Computed properties of Ca2AlBiO6 (R3)

Ca2AlBiO6 was modelled from Cd2AlBiO6 (R3; itself a constructed crystal) by replacing Cd by Zn, then replacing Zn by Ca.

Structure relaxed by r2SCAN in our DFT code. Also run on that structure: the hybrid HSE06 (our DFT code). Relaxed separately: PBEsol (our DFT code).

Computing times, on virtual CPUs of a shared AMD EPYC server
Method | k-points | One run
r2SCAN (our DFT code) | 6×6×6 | 64 s on 1 CPU
PBEsol (our DFT code) | 6×6×6 | 36 s on 1 CPU
MS-PBEl (VASP) | 6×6×6 | not given
r2SCAN+D3(BJ)-ATM (our DFT code) | 6×6×6 | 2.1 min on 1 CPU
DSH (VASP) | 3×3×3 | not given
HSE06 (our DFT code) | 3×3×3 | 34 s on 1 CPU
RPA@r2SCAN (VASP) | n/a | not given
One run is the wall time to compute the 10-atom cell from scratch, at fixed geometry with those k-points, plus any analysis of its bands, orbitals and charges, which differs between methods. One run of DSH (VASP) leaves out the run for its permittivity. The RPA's time for a cell covers about twenty starts of its program, on the primitive cell and several k-meshes, which count as one run.

Spin-orbit coupling is left out of the properties listed below, though the crystal holds Bi.

Trigonal, R3 (No. 146, hexagonal axes), with a = 5.389 Å, c = 15.226 Å
O 9b (0.3378, 0.0614, 0.0867), 9b (0.0401, 0.6457, 0.2712)
Al 3a (0, 0, 0.6889)
Ca 3a (0, 0, 0.2055), 3a (0, 0, 0.4791)
Bi 3a (0, 0, 0.9995)

Ca has 6 O at 2.26 to 2.47 Å; Al has 6 O at 1.91 to 2.00 Å; Bi has 6 O at 2.09 to 2.14 Å.

Property | Method and value
Band gap (eV) | r2SCAN gives 2.51, HSE06 gives 3.47, PBEsol gives 2.01
Formation energy (eV/atom) | r2SCAN gives −2.495, PBEsol gives −2.361
Volume per atom (Å³) | r2SCAN gives 12.76, PBEsol gives 12.71
Mean static permittivity | r2SCAN gives 11.2, PBEsol gives 12.1
Bulk modulus (GPa) | PBEsol gives 129
Harmonic-mean electron mass (m_e) | r2SCAN gives 0.599, PBEsol gives 0.548

In r2SCAN the gap is indirect; the valence edge is mainly O p; the conduction edge is mainly O p and Bi s. The hybrid DSH in the program VASP disagrees on the band gap, giving 4.64 eV.

At 0 K, r2SCAN finds no imaginary vibration at the zone centre. The RPA's numerical error is about 5 meV per atom in a crystal with a clear gap and 15 in one without, or at times three times that, so it doesn't resolve smaller differences. In RPA@r2SCAN (VASP), at the r2SCAN geometry, this crystal's formation energy from the elements is −2.521 eV/atom.